Relaxed structures from a DFT study of a C dangling bond (backed by three C, a C on a Si site of the top layer) near the interface of SiO2 on the polar faces of 4H-SiC (model 4)

They can include metastable forms and reference structures, such as a clean host or a free molecule. Learned potentials proposed many of the starting structures, and made any amorphous part.

A reaction's end (C92H9O63Si118, net moment 1 μB), relaxed in r2SCAN:
282
Lattice="11.0972 0 0 -0.4268 11.089 0 -0.2095 -0.4619 25.8273" pbc="T T T"
C 8.887 4.118 0.643
C 10.214 9.212 0.554
C 1.647 0.391 0.708
C 9.739 1.12 0.716
C 6.715 1.915 0.685
C 0.764 3.327 0.708
C 7.178 9.961 0.68
C 4.182 10.663 0.739
C 3.771 2.572 0.826
C 5.923 4.714 0.809
C 2.948 5.531 0.776
C -0.042 6.276 0.758
C 8.047 7.03 0.787
C 5.072 7.734 0.822
C 2.184 8.558 0.762
Si 6.317 0.15 1.253
Si 0.353 1.605 1.341
Si 8.453 2.37 1.295
Si 10.595 4.566 1.339
Si 1.681 6.785 1.302
Si 9.771 7.518 1.306
Si 0.806 9.745 1.308
Si 8.921 10.457 1.255
Si 3.35 0.839 1.373
Si 2.481 3.815 1.352
Si 7.63 5.302 1.37
Si 4.646 6.004 1.36
Si 6.772 8.236 1.379
Si 5.447 3.054 1.513
Si 3.843 8.969 1.511
C 6.351 0.126 3.193
C 0.365 1.597 3.231
C 8.472 2.348 3.209
C 10.604 4.556 3.233
C 1.664 6.788 3.217
C 9.766 7.522 3.215
C 0.797 9.723 3.212
C 8.914 10.46 3.18
C 3.356 0.844 3.263
C 5.479 3.058 3.347
C 2.492 3.811 3.252
C 7.627 5.292 3.261
C 4.657 6.015 3.262
C 6.777 8.255 3.263
C 3.811 8.984 3.345
Si 9.752 1.102 3.837
Si -0.052 6.289 3.845
Si 10.185 9.237 3.846
Si 7.204 9.984 3.844
Si 1.643 0.36 3.863
Si 6.782 1.831 3.882
Si 3.761 2.571 3.907
Si 0.784 3.323 3.866
Si 8.905 4.06 3.87
Si 5.927 4.797 3.908
Si 2.933 5.54 3.862
Si 8.063 7.023 3.87
Si 5.087 7.741 3.912
Si 2.077 8.496 3.88
Si 4.231 10.724 3.891
C 9.752 1.101 5.739
C 2.93 5.541 5.749
C -0.058 6.282 5.739
C 10.183 9.241 5.74
C 7.201 9.983 5.745
C 1.646 0.363 5.752
C 6.78 1.835 5.772
C 3.776 2.575 5.781
C 0.786 3.319 5.752
C 8.906 4.054 5.759
C 5.926 4.797 5.782
C 8.056 7.018 5.759
C 5.075 7.752 5.785
C 2.072 8.5 5.762
C 4.224 10.722 5.773
Si 8.055 0.607 6.401
Si 5.071 1.349 6.41
Si 2.066 2.092 6.392
Si 10.181 2.822 6.393
Si 7.205 3.561 6.407
Si 4.21 4.306 6.389
Si 1.22 5.045 6.373
Si 9.334 5.782 6.383
Si 6.349 6.521 6.407
Si 3.358 7.264 6.39
Si 0.363 8.007 6.383
Si 8.476 8.748 6.381
Si 5.5 9.486 6.403
Si 2.508 10.227 6.389
Si 10.606 10.965 6.379
C -0.062 -0.118 8.275
C 8.051 0.608 8.3
C 5.071 1.345 8.305
C 2.069 2.101 8.278
C 10.182 2.82 8.299
C 7.206 3.562 8.306
C 4.214 4.3 8.269
C 1.22 5.044 8.26
C 9.327 5.78 8.276
C 6.335 6.521 8.291
C 3.357 7.262 8.277
C 0.361 8.007 8.278
C 8.471 8.747 8.277
C 5.497 9.486 8.305
C 2.508 10.228 8.281
Si 1.652 0.378 8.891
Si 9.75 1.095 8.936
Si 6.776 1.84 8.94
Si 3.783 2.58 8.896
Si 0.79 3.332 8.915
Si 8.915 4.059 8.933
Si 5.914 4.791 8.911
Si 2.932 5.526 8.881
Si -0.06 6.269 8.886
Si 8.04 7.015 8.893
Si 5.059 7.76 8.919
Si 2.079 8.498 8.892
Si 10.176 9.25 8.894
Si 7.205 9.978 8.937
Si 4.211 10.709 8.938
C 2.935 5.512 10.75
C 1.656 0.39 10.761
C 9.742 1.091 10.844
C 6.774 1.842 10.838
C 3.786 2.573 10.768
C 0.789 3.339 10.814
C 8.918 4.064 10.838
C 5.906 4.784 10.795
C -0.056 6.268 10.76
C 8.033 7.013 10.763
C 5.053 7.763 10.815
C 2.077 8.493 10.769
C 10.18 9.255 10.773
C 7.204 9.98 10.842
C 4.208 10.704 10.846
Si 9.757 7.511 11.332
Si 3.36 0.877 11.434
Si 0.361 1.605 11.409
Si 5.466 3.058 11.441
Si 2.52 3.786 11.416
Si 7.609 5.287 11.418
Si 4.622 6.026 11.4
Si 1.663 6.748 11.356
Si 6.771 8.252 11.436
Si 0.805 9.752 11.357
Si 6.346 0.119 11.487
Si 8.477 2.346 11.49
Si 10.623 4.581 11.495
Si 3.756 8.973 11.481
Si 8.909 10.445 11.517
C 1.697 6.695 13.197
C 9.751 7.508 13.15
C 0.844 9.797 13.199
C 0.342 1.609 13.268
C 2.633 3.67 13.322
C 7.571 5.275 13.299
C 4.603 6.031 13.272
C 6.778 8.245 13.329
C 6.342 0.122 13.39
C 3.393 1.026 13.353
C 8.454 2.361 13.412
C 5.311 3.013 13.354
C 10.651 4.603 13.509
C 3.733 8.973 13.451
C 8.916 10.416 13.55
C 3.791 2.583 13.814
Si 8.099 7.015 13.827
Si 1.655 0.412 13.864
Si 5.816 4.778 13.904
Si 2.936 5.467 13.882
Si 0.004 6.478 13.943
Si 5.086 7.711 13.939
Si 1.903 8.425 13.931
Si 10.348 9.103 13.946
Si 9.765 1.113 13.997
Si 6.723 1.861 14.022
Si 0.857 3.279 13.956
Si 8.86 4.112 14.029
Si 4.182 10.751 13.979
Si 7.132 9.94 14.076
O 3.888 2.615 15.213
C 0.384 8.014 15.157
O 8.43 6.98 15.439
O 1.449 0.414 15.514
O 5.69 4.924 15.53
O 2.804 5.464 15.513
O 10.026 1.239 15.632
O 6.941 1.926 15.647
H 3.005 2.596 15.608
O 0.925 2.99 15.608
O 5.357 7.516 15.558
O 4.228 10.616 15.616
O 8.608 4.353 15.656
O 6.76 9.871 15.706
Si 0.439 1.522 16.179
H 0.388 8.071 16.239
Si 8.455 5.75 16.501
Si 5.616 6.219 16.518
Si 5.432 10.204 16.624
Si 2.9 5.502 17.123
H 3.246 0.99 17.242
Si 6.724 1.851 17.243
O 7.048 6.039 17.315
O 9.786 5.747 17.406
O 1.446 6.102 17.546
O 4.309 6.266 17.484
O 6.197 0.372 17.572
O 5.586 2.914 17.638
O 0.533 1.459 17.764
O 4.863 9.185 17.773
O 3.195 4.104 17.892
O 8.039 1.979 18.204
Si -0.023 6.215 18.244
O -0.35 7.772 18.58
Si 4.476 3.454 18.667
Si 0.233 0.883 19.241
O 10.496 10.389 19.156
Si 4.587 9.614 19.326
O 3.95 -0.266 19.496
O 3.772 2.296 19.504
O 0.046 5.246 19.562
Si -0.013 8.959 19.627
O 5.356 4.357 19.712
O 10.117 1.787 19.836
Si 8.494 1.968 19.775
O 1.59 9.016 19.758
O 5.981 9.979 19.999
O 1.594 0.953 20.114
Si 3.213 0.98 20.202
O 2.25 6.475 20.237
O 4.034 8.363 20.205
O 7.898 3.382 20.354
Si 2.53 8.028 20.63
O 7.947 0.768 20.735
Si 1.088 5.459 20.765
Si 6.428 3.898 20.854
O 8.275 9.289 20.944
O -0.506 8.488 21.099
Si 7.074 10.346 21.086
O 1.82 4.16 21.406
O 5.805 2.599 21.586
O 8.58 6.754 21.723
O 3.636 1.095 21.774
Si 9.164 8.262 21.802
O 6.554 5.135 21.885
O 0.398 6.177 22.043
O 2.143 8.219 22.209
Si 4.576 2.17 22.522
O 6.554 10.072 22.601
Si 7.498 6.108 22.751
Si 2.455 4.378 22.903
O 3.802 3.526 22.958
Si 1.393 7.028 23.036
O 2.62 5.959 23.306
O 6.641 7.378 23.377
O 9.189 8.562 23.41
Si 6.251 8.946 23.733
O 5.21 1.544 23.885
O 8.25 5.181 23.893
O 4.643 9.031 23.948
O 7.659 2.552 24.045
O 2.973 -0.345 24.141
O 0.999 1.434 24.107
O 10.127 3.256 24.09
O 1.481 3.929 24.086
O -0.017 10.061 24.073
O 0.333 7.469 24.18
Si 10.377 8.682 24.517
Si 8.658 3.733 24.577
Si 1.476 0.005 24.678
Si 0.478 2.848 24.69
Si 6.277 2.278 24.859
Si 3.47 9.625 24.874
O 7.043 9.467 25.052
O 5.748 3.838 25.217
O 2.457 8.328 25.199
H 9.536 0.669 25.443
H 2.776 5.08 25.513
H -0.256 5.798 25.491
H 7.799 6.568 25.524
H 3.627 2.122 25.559
H 4.804 7.277 25.557

A reaction's end (C92H9O63Si118, net moment 1 μB), relaxed in HSE06:
282
Lattice="11.0972 0 0 -0.4268 11.089 0 -0.2095 -0.4619 25.8273" pbc="T T T"
C 10.216 9.209 0.564
C 1.645 0.39 0.728
C 9.737 1.121 0.731
C 6.709 1.916 0.7
C 0.762 3.327 0.723
C 8.884 4.119 0.662
C 7.175 9.96 0.68
C 3.769 2.571 0.845
C 5.921 4.711 0.818
C 2.945 5.531 0.792
C -0.042 6.279 0.775
C 8.046 7.028 0.807
C 5.069 7.733 0.841
C 2.185 8.56 0.773
C 4.18 10.662 0.761
Si 6.317 0.149 1.266
Si 8.449 2.37 1.308
Si 1.681 6.788 1.319
Si 9.77 7.518 1.322
Si 0.804 9.742 1.322
Si 8.919 10.454 1.263
Si 3.349 0.838 1.39
Si 0.35 1.605 1.356
Si 2.478 3.814 1.368
Si 10.594 4.567 1.352
Si 7.626 5.301 1.388
Si 4.645 6.001 1.374
Si 6.77 8.238 1.393
Si 5.445 3.054 1.53
Si 3.841 8.968 1.53
C 6.351 0.126 3.202
C 0.363 1.596 3.243
C 8.47 2.347 3.219
C 10.603 4.556 3.244
C 1.663 6.788 3.23
C 9.765 7.522 3.227
C 0.795 9.722 3.224
C 8.911 10.458 3.187
C 3.355 0.843 3.276
C 2.49 3.81 3.264
C 7.624 5.291 3.274
C 4.657 6.014 3.274
C 6.776 8.255 3.275
C 5.477 3.057 3.362
C 3.81 8.983 3.362
Si 9.749 1.101 3.843
Si 1.641 0.359 3.87
Si 6.781 1.83 3.89
Si 3.759 2.57 3.916
Si 0.782 3.322 3.873
Si 8.904 4.059 3.878
Si 5.926 4.795 3.918
Si 2.932 5.539 3.869
Si -0.053 6.289 3.852
Si 8.062 7.022 3.878
Si 5.086 7.739 3.92
Si 2.075 8.496 3.89
Si 10.183 9.237 3.854
Si 7.203 9.984 3.852
Si 4.23 10.724 3.899
C 9.75 1.1 5.742
C -0.059 6.281 5.744
C 10.181 9.24 5.745
C 7.2 9.982 5.749
C 1.644 0.362 5.757
C 6.779 1.834 5.777
C 3.774 2.574 5.787
C 0.784 3.318 5.756
C 8.905 4.053 5.764
C 5.926 4.796 5.79
C 2.93 5.539 5.754
C 8.055 7.017 5.764
C 5.075 7.751 5.79
C 2.071 8.499 5.769
C 4.223 10.721 5.779
Si 8.054 0.607 6.403
Si 5.07 1.349 6.412
Si 2.064 2.092 6.392
Si 10.18 2.821 6.395
Si 7.205 3.56 6.41
Si 4.21 4.305 6.39
Si 1.219 5.045 6.373
Si 9.333 5.78 6.384
Si 6.348 6.52 6.409
Si 3.357 7.263 6.39
Si 0.362 8.006 6.384
Si 8.475 8.747 6.382
Si 5.499 9.484 6.405
Si 2.507 10.226 6.39
Si 10.604 10.964 6.38
C -0.064 -0.118 8.272
C 8.05 0.608 8.299
C 5.071 1.344 8.304
C 2.068 2.101 8.275
C 10.18 2.819 8.297
C 7.205 3.561 8.306
C 4.214 4.298 8.268
C 1.22 5.043 8.256
C 9.327 5.778 8.275
C 6.334 6.52 8.291
C 3.357 7.26 8.274
C 0.36 8.006 8.276
C 8.469 8.746 8.274
C 5.496 9.485 8.304
C 2.508 10.227 8.279
Si 1.651 0.378 8.882
Si 9.748 1.094 8.932
Si 6.775 1.839 8.936
Si 3.783 2.579 8.889
Si 0.789 3.332 8.908
Si 8.914 4.058 8.93
Si 5.913 4.789 8.906
Si 2.932 5.525 8.873
Si -0.059 6.267 8.879
Si 8.04 7.013 8.886
Si 5.058 7.759 8.915
Si 2.079 8.495 8.885
Si 10.174 9.25 8.885
Si 7.204 9.978 8.932
Si 4.211 10.708 8.933
C 1.654 0.39 10.749
C 2.936 5.511 10.739
C 9.739 1.09 10.836
C 6.774 1.841 10.833
C 3.786 2.571 10.76
C 0.786 3.339 10.803
C 8.918 4.063 10.834
C 5.905 4.784 10.789
C -0.054 6.265 10.751
C 8.032 7.011 10.754
C 5.053 7.762 10.809
C 2.079 8.489 10.759
C 10.178 9.254 10.76
C 7.204 9.981 10.834
C 4.208 10.702 10.842
Si 1.664 6.743 11.345
Si 9.758 7.51 11.314
Si 0.805 9.748 11.335
Si 3.356 0.873 11.419
Si 0.358 1.605 11.394
Si 5.467 3.058 11.432
Si 2.517 3.788 11.398
Si 7.608 5.286 11.409
Si 4.621 6.025 11.389
Si 6.773 8.252 11.421
Si 6.349 0.119 11.476
Si 8.477 2.346 11.484
Si 10.623 4.581 11.49
Si 3.755 8.972 11.473
Si 8.911 10.444 11.51
C 9.752 7.506 13.128
C 0.338 1.609 13.244
C 1.705 6.681 13.186
C 0.85 9.792 13.167
C 2.655 3.641 13.321
C 7.565 5.27 13.291
C 4.599 6.03 13.259
C 6.78 8.247 13.309
C 6.346 0.123 13.378
C 3.395 1.053 13.367
C 8.45 2.362 13.404
C 5.276 3.002 13.372
C 3.73 8.976 13.442
C 10.659 4.604 13.491
C 8.921 10.412 13.532
C 3.773 2.57 13.603
Si 1.637 0.408 13.844
Si 8.101 7.014 13.806
Si 5.807 4.775 13.89
Si 2.941 5.449 13.879
Si 0.005 6.477 13.918
Si 5.09 7.711 13.914
Si 1.899 8.42 13.905
Si 10.353 9.102 13.918
Si 9.769 1.113 13.987
Si 6.72 1.864 14.015
Si 0.863 3.266 13.951
Si 8.867 4.115 14.015
Si 4.188 10.753 13.955
Si 7.138 9.939 14.055
C 0.384 8.015 15.124
O 8.444 6.988 15.413
O 1.374 0.346 15.47
O 5.654 4.914 15.516
O 2.82 5.415 15.511
O 5.382 7.517 15.523
O 10.024 1.242 15.61
O 6.913 1.943 15.642
O 0.889 2.98 15.583
O 8.62 4.368 15.638
O 4.238 10.643 15.605
O 6.762 9.878 15.684
H 3.396 2.345 16.089
Si 0.449 1.511 16.164
H 0.389 8.079 16.204
H 3.585 0.886 16.471
Si 8.466 5.764 16.478
Si 5.617 6.225 16.489
Si 5.455 10.22 16.614
O 3.282 1.73 16.818
Si 2.91 5.524 17.123
Si 6.746 1.872 17.25
O 7.051 6.046 17.273
O 9.792 5.775 17.389
O 4.308 6.32 17.441
O 1.451 6.128 17.52
O 6.204 0.394 17.552
O 0.473 1.436 17.746
O 5.651 2.969 17.658
O 4.877 9.212 17.763
O 3.232 4.178 17.95
O 8.056 1.962 18.216
Si -0.014 6.237 18.226
O -0.338 7.79 18.57
Si 4.5 3.462 18.675
Si 0.234 0.893 19.235
O 10.497 10.399 19.178
Si 4.579 9.641 19.314
O 3.939 -0.24 19.448
O 0.057 5.267 19.539
O 3.819 2.334 19.56
Si -0.018 8.967 19.631
O 5.385 4.369 19.721
Si 8.505 1.961 19.789
O 1.581 9.025 19.776
O 10.125 1.789 19.855
O 5.958 10.012 20.011
O 1.609 0.986 20.083
Si 3.224 1.003 20.185
O 2.255 6.486 20.234
O 4.023 8.389 20.186
O 7.905 3.371 20.364
Si 2.53 8.036 20.629
O 7.961 0.759 20.749
Si 1.088 5.472 20.751
Si 6.44 3.9 20.863
O 8.243 9.27 20.953
O 10.569 8.492 21.092
Si 7.062 10.347 21.098
O 1.797 4.168 21.4
O 5.816 2.61 21.607
O 3.654 1.079 21.762
O 8.583 6.754 21.751
Si 9.153 8.265 21.811
O 6.569 5.135 21.896
O 0.393 6.19 22.023
O 2.152 8.211 22.21
Si 4.574 2.171 22.514
O 6.54 10.065 22.612
Si 7.498 6.108 22.77
O 3.78 3.518 22.935
Si 2.435 4.37 22.894
Si 1.386 7.024 23.023
O 2.598 5.947 23.304
O 6.639 7.378 23.392
O 9.196 8.574 23.415
Si 6.244 8.943 23.746
O 5.199 1.567 23.893
O 8.24 5.181 23.917
O 4.639 9.028 23.976
O 0.981 1.424 24.132
O 7.654 2.555 24.073
O 10.12 3.259 24.114
O 1.477 3.91 24.084
O -0.011 10.057 24.094
O 2.971 -0.346 24.17
O 0.336 7.468 24.174
Si 10.382 8.678 24.523
Si 8.652 3.735 24.597
Si 1.474 0.003 24.701
Si 0.471 2.844 24.703
Si 6.267 2.285 24.874
Si 3.465 9.622 24.899
O 7.031 9.458 25.068
O 5.743 3.839 25.246
O 2.452 8.331 25.232
H 9.536 0.672 25.46
H 2.766 5.077 25.529
H -0.252 5.805 25.509
H 7.798 6.559 25.544
H 3.63 2.118 25.58
H 4.799 7.282 25.577

A reaction's end (C92H9O63Si118, net moment 1 μB), relaxed in HSE06:
282
Lattice="11.0972 0 0 -0.4268 11.089 0 -0.2095 -0.4619 25.8273" pbc="T T T"
C 10.216 9.211 0.565
C 1.645 0.392 0.729
C 9.738 1.123 0.731
C 6.71 1.918 0.7
C 0.762 3.329 0.725
C 8.884 4.122 0.659
C 7.176 9.961 0.678
C 3.77 2.573 0.845
C 5.923 4.714 0.819
C 2.946 5.533 0.794
C -0.041 6.281 0.776
C 8.047 7.03 0.806
C 5.07 7.735 0.842
C 2.186 8.562 0.775
C 4.181 10.664 0.761
Si 6.318 0.15 1.266
Si 8.45 2.373 1.308
Si 1.682 6.79 1.321
Si 9.771 7.52 1.323
Si 0.805 9.744 1.324
Si 8.919 10.457 1.264
Si 3.349 0.84 1.392
Si 0.35 1.607 1.358
Si 2.479 3.816 1.369
Si 10.594 4.57 1.353
Si 7.627 5.304 1.389
Si 4.646 6.004 1.376
Si 6.772 8.239 1.393
Si 5.446 3.056 1.531
Si 3.842 8.97 1.532
C 6.353 0.127 3.202
C 0.365 1.598 3.244
C 8.472 2.349 3.219
C 10.604 4.558 3.245
C 1.665 6.791 3.231
C 9.766 7.524 3.228
C 0.796 9.724 3.225
C 8.913 10.46 3.187
C 3.356 0.845 3.277
C 2.491 3.812 3.266
C 7.626 5.293 3.275
C 4.658 6.016 3.275
C 6.778 8.257 3.275
C 5.479 3.059 3.362
C 3.811 8.985 3.362
Si 9.751 1.103 3.845
Si 1.643 0.361 3.873
Si 6.783 1.832 3.891
Si 3.76 2.572 3.918
Si 0.784 3.324 3.875
Si 8.906 4.061 3.88
Si 5.927 4.797 3.919
Si 2.934 5.542 3.871
Si -0.051 6.291 3.854
Si 8.064 7.024 3.879
Si 5.088 7.741 3.921
Si 2.077 8.498 3.892
Si 10.185 9.239 3.855
Si 7.205 9.986 3.853
Si 4.232 10.726 3.901
C 9.752 1.102 5.743
C -0.057 6.283 5.745
C 10.184 9.242 5.746
C 7.202 9.984 5.75
C 1.646 0.364 5.758
C 6.782 1.836 5.777
C 3.776 2.576 5.788
C 0.787 3.32 5.758
C 8.907 4.054 5.766
C 5.928 4.798 5.79
C 2.932 5.542 5.755
C 8.057 7.019 5.765
C 5.077 7.753 5.791
C 2.073 8.501 5.77
C 4.226 10.723 5.78
Si 8.057 0.608 6.405
Si 5.072 1.35 6.414
Si 2.066 2.094 6.395
Si 10.183 2.822 6.398
Si 7.207 3.562 6.411
Si 4.212 4.307 6.391
Si 1.221 5.046 6.375
Si 9.335 5.782 6.386
Si 6.35 6.522 6.41
Si 3.359 7.265 6.393
Si 0.364 8.008 6.386
Si 8.477 8.749 6.384
Si 5.502 9.487 6.407
Si 2.51 10.228 6.392
Si 10.607 10.966 6.383
C -0.06 -0.116 8.274
C 8.054 0.609 8.3
C 5.074 1.346 8.305
C 2.071 2.103 8.278
C 10.184 2.82 8.3
C 7.208 3.562 8.306
C 4.217 4.301 8.268
C 1.222 5.044 8.258
C 9.329 5.779 8.275
C 6.337 6.521 8.291
C 3.358 7.262 8.277
C 0.362 8.008 8.277
C 8.473 8.748 8.276
C 5.5 9.487 8.304
C 2.511 10.229 8.281
Si 1.654 0.38 8.887
Si 9.753 1.095 8.936
Si 6.779 1.84 8.938
Si 3.786 2.581 8.891
Si 0.792 3.333 8.914
Si 8.917 4.059 8.931
Si 5.917 4.791 8.906
Si 2.933 5.525 8.876
Si -0.057 6.27 8.88
Si 8.043 7.015 8.887
Si 5.06 7.761 8.915
Si 2.081 8.499 8.887
Si 10.179 9.252 8.889
Si 7.207 9.979 8.934
Si 4.214 10.71 8.935
C 2.936 5.509 10.741
C 1.66 0.393 10.754
C 9.745 1.09 10.84
C 6.779 1.841 10.833
C 3.79 2.575 10.759
C 0.792 3.341 10.809
C 8.922 4.064 10.834
C 5.909 4.784 10.787
C -0.053 6.268 10.75
C 8.035 7.013 10.754
C 5.056 7.763 10.806
C 2.08 8.494 10.761
C 10.183 9.257 10.765
C 7.207 9.981 10.835
C 4.211 10.703 10.841
Si 1.665 6.747 11.342
Si 9.761 7.513 11.316
Si 0.809 9.755 11.347
Si 3.364 0.879 11.422
Si 0.365 1.607 11.403
Si 5.469 3.057 11.429
Si 2.524 3.784 11.413
Si 7.612 5.288 11.406
Si 4.622 6.026 11.383
Si 6.774 8.252 11.423
Si 6.35 0.119 11.479
Si 8.482 2.345 11.483
Si 10.627 4.583 11.489
Si 3.757 8.973 11.473
Si 8.913 10.444 11.513
C 9.753 7.51 13.13
C 1.702 6.691 13.181
C 0.851 9.805 13.184
C 3.403 1.034 13.334
C 0.345 1.612 13.257
C 5.311 3.007 13.34
C 2.644 3.655 13.317
C 7.571 5.275 13.289
C 4.601 6.029 13.251
C 6.78 8.244 13.312
C 6.348 0.12 13.38
C 8.462 2.358 13.402
C 3.732 8.97 13.437
C 10.656 4.611 13.486
C 8.921 10.409 13.533
C 3.795 2.552 13.796
Si 8.104 7.016 13.808
Si 1.661 0.425 13.858
Si 5.817 4.777 13.864
Si 2.933 5.457 13.863
Si 0.005 6.48 13.917
Si 5.087 7.707 13.911
Si 1.902 8.425 13.907
Si 10.356 9.105 13.922
Si 9.775 1.105 13.988
Si 6.732 1.859 14.004
Si 0.859 3.28 13.958
Si 8.872 4.113 14.007
Si 4.186 10.748 13.964
Si 7.136 9.935 14.06
C 0.387 8.013 15.127
O 3.795 2.45 15.188
O 8.442 6.979 15.418
O 1.442 0.425 15.496
O 5.62 4.878 15.501
O 2.809 5.437 15.498
O 5.369 7.488 15.523
O 10.025 1.204 15.619
O 6.931 1.935 15.633
O 0.827 3.021 15.596
H 4.257 3.2 15.579
O 8.616 4.355 15.63
O 4.238 10.594 15.597
O 6.761 9.854 15.688
Si 0.438 1.535 16.158
H 0.392 8.072 16.208
Si 8.458 5.746 16.472
Si 5.597 6.195 16.481
Si 5.437 10.191 16.607
Si 2.888 5.494 17.108
Si 6.716 1.841 17.229
H 3.21 0.917 17.251
O 7.032 6.006 17.257
O 9.771 5.75 17.401
O 4.297 6.266 17.449
O 6.218 0.356 17.549
O 1.434 6.086 17.527
O 5.536 2.88 17.587
O 0.522 1.457 17.746
O 4.86 9.191 17.768
O 3.209 4.113 17.893
O 8.001 1.998 18.217
Si -0.031 6.21 18.231
O -0.345 7.768 18.562
Si 4.476 3.44 18.663
O 10.503 10.383 19.138
Si 0.233 0.877 19.217
Si 4.582 9.61 19.322
O 3.955 -0.267 19.516
O 3.772 2.299 19.512
O 0.038 5.25 19.551
Si -0.018 8.953 19.611
O 5.398 4.328 19.678
O 10.105 1.762 19.817
Si 8.487 1.957 19.777
O 1.583 9.006 19.753
O 5.973 9.963 20.005
O 1.592 0.954 20.096
Si 3.208 0.982 20.204
O 2.24 6.467 20.234
O 4.022 8.354 20.186
O 7.914 3.369 20.377
Si 2.523 8.019 20.62
O 7.932 0.758 20.732
Si 1.072 5.461 20.76
Si 6.443 3.895 20.853
O 8.265 9.29 20.959
O 10.574 8.486 21.078
Si 7.06 10.339 21.094
O 1.789 4.161 21.411
O 5.801 2.613 21.593
O 8.576 6.761 21.739
O 3.629 1.112 21.776
Si 9.161 8.267 21.807
O 6.56 5.144 21.867
O 0.381 6.185 22.032
O 2.14 8.209 22.198
Si 4.569 2.188 22.522
O 6.537 10.062 22.608
Si 7.491 6.11 22.755
O 3.791 3.544 22.939
Si 2.434 4.376 22.901
Si 1.379 7.027 23.022
O 2.592 5.953 23.304
O 6.633 7.377 23.383
O 9.202 8.569 23.412
Si 6.24 8.942 23.744
O 5.2 1.576 23.892
O 8.23 5.178 23.899
O 4.636 9.031 23.974
O 0.977 1.426 24.133
O 7.656 2.555 24.071
O 10.122 3.269 24.112
O 1.484 3.909 24.093
O -0.012 10.06 24.095
O 2.97 -0.344 24.169
O 0.337 7.471 24.178
Si 10.382 8.681 24.526
Si 8.651 3.739 24.593
Si 1.473 0.005 24.703
Si 0.47 2.846 24.707
Si 6.271 2.288 24.877
Si 3.464 9.625 24.9
O 7.031 9.453 25.065
O 5.749 3.843 25.247
O 2.451 8.334 25.233
H 9.538 0.674 25.46
H 2.768 5.08 25.531
H -0.251 5.807 25.51
H 7.799 6.561 25.543
H 3.63 2.121 25.581
H 4.799 7.283 25.578
